Relaxed structures from a DFT study of the reaction Si-CH3 + CH3OH → Si-OCH3 + CH4 of one molecule with one Si-CH3 bond in organosilicate glass (SiCOH) with two methyl groups to three Si (modelled as Si27C18O45H54)

They can include metastable forms, forms that only their symmetry keeps from distorting, and reference structures, such as a clean host or a free molecule. Many lattices were held, and may come from another functional. Learned potentials proposed many of the starting structures, and made any amorphous part.

A cell of the film with the gas or its products, at a minimum along the reaction's path (19 C, 58 H, 46 O and 27 Si atoms), relaxed in r2SCAN+rVV10:
150
Lattice="12.579 0.0609 0.2249 0.062 11.8359 0.0011 0.2299 -0.0009 12.4264" pbc="T T T"
O 1.154 9.232 0.233
C 11.559 2.467 0.335
H 7.614 8.089 0.281
C 6.748 8.76 0.291
Si 2.759 9.018 0.348
O 8.338 11.144 0.262
O 12.427 11.596 0.266
H 3.044 4.163 0.432
Si 4.528 11.65 0.398
H 9 5.753 0.509
O 3.455 10.466 0.582
H 5.942 8.263 0.838
O 3.844 1.191 0.981
Si 2.372 1.874 0.979
H 10.649 6.148 1.021
H 6.126 6.086 1.103
C 11.009 9.272 1.099
Si 12.572 10.22 1.102
Si 7.189 10.35 1.106
H 5.707 4.37 1.236
O 5.884 11.323 1.209
C 2.517 3.677 1.258
H 10.002 4.521 1.296
C 9.749 5.586 1.292
H 10.16 9.911 1.347
H 11.723 2.519 1.417
H 1.527 4.135 1.359
H 4.509 5.608 1.632
C 5.567 5.355 1.695
H 2.652 6.95 1.675
C 3.086 7.947 1.808
H 11.054 8.447 1.815
O 1.438 1.208 2.12
H 4.144 7.834 2.056
H 3.074 3.862 2.18
H 9.171 1.59 2.426
O 0.447 10.6 2.394
O 7.76 10.099 2.608
H 2.596 8.405 2.676
Si 9.107 6.079 2.942
O 8.642 7.632 2.923
Si 0.637 0.202 3.086
O 7.833 5.139 3.345
Si 6.204 5.282 3.416
C 9.012 1.488 3.506
H 8.593 0.493 3.676
O 11.799 0.949 3.672
Si 8.366 9.05 3.691
H 10.676 9.928 3.734
H 8.269 2.236 3.802
H 3.066 5.275 3.805
H 1.303 5.243 4.033
O 10.251 5.871 4.094
O 5.579 3.991 4.178
O 5.846 6.606 4.313
Si 10.595 1.764 4.388
O 10.988 3.354 4.37
O 1.583 11.808 4.423
C 2.266 5.28 4.549
C 9.906 9.679 4.468
O 7.24 8.78 4.849
H 5.138 1.113 5.032
O 2.103 2.447 5.109
H 2.328 6.237 5.08
H 10.307 8.896 5.122
H 9.721 10.564 5.084
Si 10.517 4.689 5.166
H 6.827 1.473 5.424
Si 6.582 7.449 5.493
Si 1.768 0.965 5.672
C 5.79 1.647 5.73
Si 5.465 3.448 5.722
Si 2.453 3.91 5.761
O 10.518 1.313 5.961
O 9.176 4.349 6.009
O 11.717 5.151 6.164
O 7.758 6.553 6.168
O 3.985 3.842 6.316
H 7.593 10.882 6.381
O 2.975 0.432 6.596
O 0.437 0.981 6.577
O 6.576 4.227 6.623
H 0.448 7.792 6.635
O 5.511 7.834 6.63
H 5.659 1.209 6.722
Si 7.951 5.065 6.821
H 11.822 9.146 6.841
O 1.393 4.135 6.996
Si 11.529 1.476 7.217
O 4.281 10.059 7.177
H 8.612 0.14 7.266
H 8.982 10.234 7.27
C 8.194 10.995 7.29
Si 12.38 4.422 7.459
C 12.347 8.436 7.49
O 11.601 3.017 7.712
Si 3.131 11.074 7.686
Si 5.055 8.799 7.838
O 1.721 10.315 7.755
H 11.62 7.746 7.921
O 10.992 0.518 8.396
Si 0.699 9.318 8.533
C 8.368 5.146 8.605
H 4.303 2.775 8.747
O 6.326 9.357 8.675
O 12.138 5.358 8.758
H 9.34 5.625 8.757
O 4.078 7.986 8.821
Si 7.131 10.78 8.762
O 6.019 0.194 8.852
H 8.421 4.134 9.021
H 9.301 8.107 9.082
O 3.501 11.66 9.15
H 7.616 5.709 9.168
H 2.455 5.403 9.286
O 1.549 8.37 9.543
O 12.263 10.307 9.635
Si 4.735 0.597 9.775
C 4.47 2.413 9.768
Si 11.589 11.758 9.81
H 8.131 1.963 10.014
H 0.325 4.045 10.027
H 10.597 7.29 9.993
Si 2.969 7.706 9.978
C 12.079 4.808 10.075
C 9.749 7.973 10.068
H 5.327 2.954 10.181
H 11.128 4.282 10.224
C 2.808 5.889 10.202
O 7.971 10.743 10.152
O 12.586 1.003 10.412
H 3.58 2.662 10.355
H 10.087 8.94 10.44
H 3.781 5.457 10.459
H 8.996 7.558 10.741
H 12.155 5.634 10.786
O 10.35 11.618 10.828
H 2.108 5.651 11.009
C 8.135 1.629 11.057
Si 8.77 11.714 11.179
O 5.098 11.841 11.258
H 7.119 1.732 11.449
O 3.496 8.389 11.363
H 8.78 2.307 11.626
H 6.649 8.912 11.684
Si 0.307 1.131 11.779
O 1.873 1.558 11.968
H 11.967 3.463 12.348
H 11.064 8.854 12.528
H 10.738 2.212 12.594

A cell of the film after the reaction, with the volatile product taken out (18 C, 54 H, 46 O and 27 Si atoms), relaxed in r2SCAN+rVV10:
145
Lattice="12.579 0.0609 0.2249 0.062 11.8359 0.0011 0.2299 -0.0009 12.4264" pbc="T T T"
H 10.478 2.025 0.25
C 6.8 8.753 0.21
O 8.284 11.2 0.223
C 11.51 2.377 0.348
O 1.137 9.132 0.309
Si 2.756 8.992 0.356
Si 4.486 11.633 0.385
H 3.038 4.188 0.482
H 9.109 5.762 0.543
O 3.378 10.479 0.56
H 6.097 8.157 0.799
O 3.828 1.187 0.966
Si 2.361 1.887 0.971
C 10.966 9.329 1.022
H 6.18 5.975 1.089
H 10.75 6.106 1.118
Si 12.573 10.198 1.088
Si 7.173 10.345 1.059
O 5.83 11.262 1.195
C 2.516 3.68 1.298
H 5.727 4.273 1.277
H 10.145 9.998 1.29
H 11.727 2.485 1.416
H 1.526 4.135 1.417
H 10.043 4.502 1.368
C 9.823 5.574 1.352
H 4.553 5.548 1.631
C 5.605 5.275 1.704
H 2.771 6.933 1.695
H 10.953 8.467 1.695
C 3.188 7.94 1.801
H 4.261 7.854 1.986
O 1.41 1.202 2.087
H 3.076 3.839 2.223
H 9.147 1.62 2.444
O 0.389 10.612 2.386
O 7.761 10.091 2.553
H 2.738 8.389 2.694
O 8.648 7.631 2.926
Si 9.137 6.085 2.979
Si 0.613 0.211 3.07
O 7.867 5.133 3.368
Si 6.237 5.258 3.428
C 8.996 1.504 3.524
H 8.582 0.505 3.685
O 11.79 0.981 3.678
Si 8.35 9.061 3.661
H 10.66 9.927 3.71
H 8.251 2.244 3.833
H 3.092 5.286 3.842
H 1.328 5.237 4.07
O 5.628 3.985 4.232
O 10.262 5.906 4.155
O 5.852 6.605 4.278
Si 10.581 1.783 4.4
O 10.959 3.376 4.389
C 9.882 9.701 4.445
O 1.58 11.818 4.394
C 2.292 5.278 4.587
O 7.2 8.809 4.802
H 9.701 10.6 5.04
H 5.229 1.131 5.127
O 2.149 2.44 5.118
H 2.346 6.232 5.125
H 10.274 8.928 5.117
Si 10.531 4.71 5.212
Si 6.572 7.467 5.454
H 6.906 1.512 5.552
Si 1.777 0.957 5.655
C 5.86 1.68 5.832
Si 5.511 3.475 5.786
Si 2.486 3.9 5.787
O 10.512 1.325 5.972
O 9.204 4.398 6.091
O 7.777 6.599 6.114
O 11.762 5.135 6.186
H 7.555 10.887 6.35
O 4.015 3.846 6.352
O 2.97 0.391 6.577
O 0.441 0.984 6.551
O 5.501 7.814 6.605
O 6.6 4.293 6.686
H 0.307 7.73 6.681
H 5.712 1.254 6.826
Si 7.969 5.151 6.851
H 11.717 9.119 6.917
O 1.422 4.102 7.021
H 8.608 0.105 7.243
Si 11.538 1.467 7.218
O 4.255 10.015 7.169
H 8.936 10.193 7.213
C 8.166 10.97 7.254
Si 12.41 4.4 7.485
C 12.26 8.411 7.555
O 11.618 3.001 7.738
O 1.689 10.283 7.727
Si 3.106 11.034 7.67
Si 5.043 8.763 7.826
H 11.537 7.752 8.044
O 11.007 0.487 8.382
Si 0.678 9.299 8.54
C 8.365 5.374 8.63
H 4.27 2.726 8.71
H 9.307 5.922 8.749
O 6.319 9.322 8.656
Si 7.122 10.745 8.738
O 12.172 5.346 8.776
O 4.08 7.943 8.818
O 6.002 0.148 8.851
H 8.473 4.405 9.128
H 7.575 5.935 9.14
O 3.476 11.616 9.136
H 2.443 5.377 9.312
O 1.551 8.354 9.532
C 4.439 2.373 9.733
O 12.268 10.295 9.663
Si 4.71 0.558 9.758
Si 11.594 11.75 9.811
H 8.155 1.936 9.888
Si 2.966 7.686 9.977
H 5.293 2.923 10.142
H 0.297 4.114 10.133
C 12.036 4.831 10.099
O 7.996 10.707 10.109
H 11.102 4.264 10.194
C 2.792 5.874 10.223
H 3.547 2.623 10.317
O 12.586 1.01 10.393
H 3.759 5.438 10.494
H 12.02 5.681 10.787
O 10.352 11.622 10.828
C 8.135 1.63 10.94
H 2.083 5.652 11.028
Si 8.761 11.718 11.128
O 5.07 11.817 11.247
H 7.113 1.753 11.309
O 3.483 8.387 11.357
H 8.778 2.315 11.503
H 6.592 8.918 11.646
Si 0.321 1.117 11.76
O 1.864 1.618 11.949
H 11.806 3.366 12.316
H 11.018 8.975 12.426
H 7.946 8.166 12.508
O 12.768 11.544 12.624

A cell of the film after the reaction, with the volatile product taken out (18 C, 54 H, 46 O and 27 Si atoms), relaxed in r2SCAN+rVV10:
145
Lattice="12.579 0.0609 0.2249 0.062 11.8359 0.0011 0.2299 -0.0009 12.4264" pbc="T T T"
H 10.486 2.072 0.229
C 6.795 8.749 0.228
O 8.286 11.192 0.218
C 11.524 2.4 0.341
Si 2.749 8.988 0.344
O 1.133 9.147 0.294
H 3.062 4.166 0.446
Si 4.49 11.621 0.389
H 9.123 5.79 0.53
O 3.388 10.463 0.576
H 6.104 8.155 0.834
O 3.828 1.176 0.963
Si 2.364 1.879 0.961
C 10.965 9.327 1.023
H 6.181 5.959 1.083
H 10.765 6.109 1.114
Si 12.568 10.204 1.087
Si 7.177 10.345 1.064
O 5.837 11.265 1.201
C 2.52 3.677 1.261
H 1.531 4.139 1.346
H 5.725 4.259 1.285
H 10.038 4.512 1.348
C 9.831 5.586 1.341
H 10.141 9.991 1.293
H 11.732 2.498 1.412
H 4.556 5.539 1.635
H 2.753 6.9 1.638
C 5.608 5.264 1.705
H 10.955 8.461 1.69
C 3.168 7.906 1.77
H 4.24 7.817 1.959
O 1.412 1.207 2.084
H 3.061 3.854 2.193
H 9.142 1.625 2.445
O 0.393 10.615 2.384
O 7.772 10.099 2.556
H 2.713 8.333 2.672
O 8.655 7.637 2.921
Si 9.144 6.091 2.969
Si 0.614 0.216 3.067
O 7.876 5.136 3.356
Si 6.247 5.259 3.426
C 8.995 1.51 3.525
H 8.582 0.511 3.689
O 11.79 0.985 3.67
Si 8.36 9.065 3.662
H 10.671 9.929 3.715
H 8.251 2.251 3.835
H 3.087 5.28 3.822
H 1.324 5.213 4.042
O 10.268 5.909 4.145
O 5.647 3.99 4.243
O 5.864 6.61 4.269
Si 10.583 1.787 4.397
O 10.967 3.379 4.391
C 9.893 9.701 4.447
O 1.579 11.823 4.392
C 2.284 5.272 4.563
O 7.211 8.811 4.802
H 9.71 10.598 5.046
H 5.229 1.142 5.136
O 2.166 2.44 5.112
H 2.324 6.231 5.091
H 10.284 8.926 5.118
Si 10.528 4.714 5.205
Si 6.578 7.469 5.451
H 6.902 1.52 5.578
Si 1.782 0.962 5.652
C 5.855 1.69 5.847
Si 5.511 3.486 5.797
Si 2.486 3.906 5.776
O 10.516 1.325 5.967
O 9.194 4.396 6.072
O 7.778 6.602 6.119
O 11.748 5.147 6.189
H 7.556 10.889 6.347
O 4.013 3.866 6.35
O 0.447 1.002 6.548
O 2.971 0.391 6.577
O 5.499 7.816 6.594
O 6.597 4.301 6.704
H 0.265 7.748 6.661
H 5.696 1.263 6.839
Si 7.972 5.152 6.852
H 11.687 9.148 6.925
O 1.414 4.107 7.003
Si 11.54 1.473 7.214
O 4.248 10.011 7.167
H 8.93 10.177 7.209
H 8.615 0.09 7.252
C 8.165 10.96 7.254
Si 12.405 4.406 7.479
C 12.233 8.43 7.548
O 11.611 3.007 7.734
O 1.681 10.287 7.724
Si 3.102 11.033 7.669
Si 5.037 8.758 7.818
H 11.511 7.773 8.041
O 11.014 0.487 8.375
Si 0.669 9.3 8.533
C 8.399 5.368 8.624
H 4.275 2.717 8.724
H 9.347 5.908 8.727
O 6.311 9.313 8.654
Si 7.12 10.733 8.737
O 12.177 5.349 8.773
O 4.072 7.931 8.803
O 6.001 0.137 8.854
H 8.509 4.396 9.117
H 7.622 5.933 9.149
O 3.473 11.612 9.135
H 2.447 5.368 9.319
O 1.541 8.343 9.512
C 4.45 2.362 9.746
O 12.265 10.295 9.665
Si 4.71 0.546 9.762
Si 11.592 11.751 9.807
H 8.126 1.927 9.886
Si 2.958 7.684 9.965
H 5.311 2.905 10.148
H 0.313 4.119 10.127
C 12.049 4.833 10.096
O 7.999 10.692 10.105
H 11.117 4.263 10.195
C 2.792 5.873 10.226
H 3.564 2.618 10.337
O 12.584 1.009 10.391
H 3.763 5.445 10.499
H 12.032 5.683 10.784
O 10.347 11.627 10.82
C 8.119 1.619 10.937
H 2.086 5.653 11.034
Si 8.756 11.71 11.123
O 5.068 11.795 11.249
H 7.101 1.739 11.319
O 3.473 8.401 11.337
H 8.767 2.305 11.494
H 6.57 8.907 11.67
Si 0.317 1.12 11.757
O 1.868 1.597 11.941
H 11.848 3.39 12.315
H 11.019 8.979 12.425
H 7.94 8.163 12.514
O 12.744 11.554 12.631

A cell of the film after the gas was taken out (18 C, 54 H, 45 O and 27 Si atoms), relaxed in r2SCAN+rVV10:
144
Lattice="12.579 0.0609 0.2249 0.062 11.8359 0.0011 0.2299 -0.0009 12.4264" pbc="T T T"
O 0.96 9.626 0.129
O 12.033 0.077 0.348
H 7.402 8.233 0.264
Si 2.519 9.213 0.313
O 8.184 11.242 0.253
H 2.942 4.284 0.385
C 6.535 8.896 0.357
Si 4.367 11.768 0.448
H 9.056 5.954 0.65
O 3.362 10.54 0.707
O 3.661 1.308 1.006
Si 2.203 2.019 0.967
H 5.787 8.392 0.977
H 6.035 6.131 1.108
C 10.837 9.455 1.067
Si 7.03 10.494 1.128
Si 12.342 10.494 1.086
H 11.61 2.962 1.231
C 2.373 3.827 1.199
H 1.388 4.304 1.245
O 5.755 11.508 1.228
H 5.57 4.432 1.304
H 10.687 6.242 1.277
H 2.239 7.016 1.404
H 9.964 10.021 1.394
H 9.924 4.661 1.491
C 9.737 5.738 1.48
C 5.458 5.437 1.727
H 4.406 5.716 1.655
C 2.678 7.983 1.674
H 10.959 8.584 1.717
H 3.72 7.817 1.963
O 1.245 1.415 2.12
H 2.891 4.028 2.14
O 0.226 10.815 2.391
H 9.039 1.896 2.453
H 2.152 8.356 2.56
O 7.625 10.263 2.622
O 8.522 7.803 3.008
Si 0.452 0.408 3.091
Si 9.005 6.255 3.084
O 7.715 5.308 3.419
C 8.861 1.726 3.521
Si 6.084 5.433 3.453
H 8.456 0.715 3.623
O 11.641 1.188 3.715
Si 8.213 9.235 3.733
H 8.099 2.442 3.846
H 10.524 10.08 3.778
H 2.867 5.412 3.857
H 1.108 5.363 4.113
O 5.467 4.173 4.269
O 10.088 6.079 4.3
O 5.688 6.798 4.269
O 1.367 0.141 4.399
Si 10.425 1.97 4.446
O 10.805 3.561 4.516
C 9.74 9.885 4.515
C 2.079 5.417 4.615
O 7.052 8.981 4.862
H 5.036 1.3 5.114
O 1.977 2.591 5.145
H 2.14 6.38 5.135
H 9.565 10.803 5.083
H 10.119 9.127 5.21
Si 10.357 4.879 5.354
H 6.713 1.667 5.549
Si 6.396 7.633 5.47
Si 1.611 1.107 5.672
C 5.668 1.836 5.829
Si 5.326 3.634 5.811
Si 2.297 4.048 5.824
O 10.33 1.449 5.996
O 7.575 6.74 6.138
O 9.014 4.553 6.208
O 3.833 4.008 6.374
O 11.557 5.305 6.365
H 7.396 11.051 6.393
O 2.797 0.543 6.605
O 0.267 1.11 6.553
O 5.307 7.972 6.604
O 6.405 4.429 6.741
H 5.514 1.395 6.816
H 11.645 9.391 6.834
Si 7.754 5.312 6.915
H 12.616 7.916 6.912
O 1.254 4.228 7.074
Si 11.366 1.582 7.236
O 4.086 10.178 7.199
H 8.424 0.277 7.305
H 8.785 10.372 7.256
C 8 11.134 7.302
C 12.05 8.633 7.514
Si 12.249 4.516 7.629
Si 2.936 11.194 7.702
O 11.442 3.101 7.783
Si 4.869 8.914 7.834
O 1.524 10.43 7.769
H 11.205 8.103 7.965
O 10.86 0.563 8.379
Si 0.501 9.434 8.543
C 8.074 5.616 8.698
O 6.149 9.455 8.667
H 4.168 2.882 8.788
H 8.897 6.327 8.822
O 3.904 8.079 8.812
Si 6.95 10.879 8.777
O 5.828 0.28 8.901
H 8.332 4.694 9.229
C 12.079 5.414 9.218
H 7.188 6.052 9.174
H 12.585 6.381 9.223
O 3.299 11.777 9.167
H 2.49 5.458 9.41
H 11.025 5.565 9.47
O 1.351 8.404 9.47
O 12.108 10.398 9.715
Si 4.539 0.69 9.811
C 4.292 2.509 9.811
Si 11.431 11.858 9.822
H 7.937 2.076 10.021
H 12.525 4.799 10.007
Si 2.795 7.837 9.974
O 7.814 10.815 10.152
H 5.136 3.04 10.262
C 2.706 6.033 10.317
O 12.435 1.112 10.391
H 3.381 2.761 10.364
H 3.671 5.689 10.705
O 10.175 11.755 10.817
C 7.927 1.716 11.056
H 1.938 5.799 11.062
Si 8.597 11.813 11.171
O 4.815 0.082 11.29
O 3.268 8.643 11.307
H 6.904 1.793 11.435
H 8.551 2.388 11.655
H 6.341 9.044 11.784
Si 12.699 1.412 11.971
O 1.71 1.664 11.962
H 11.903 3.759 12.073
H 10.615 2.6 12.432
H 10.876 9.104 12.473
C 11.677 2.817 12.582
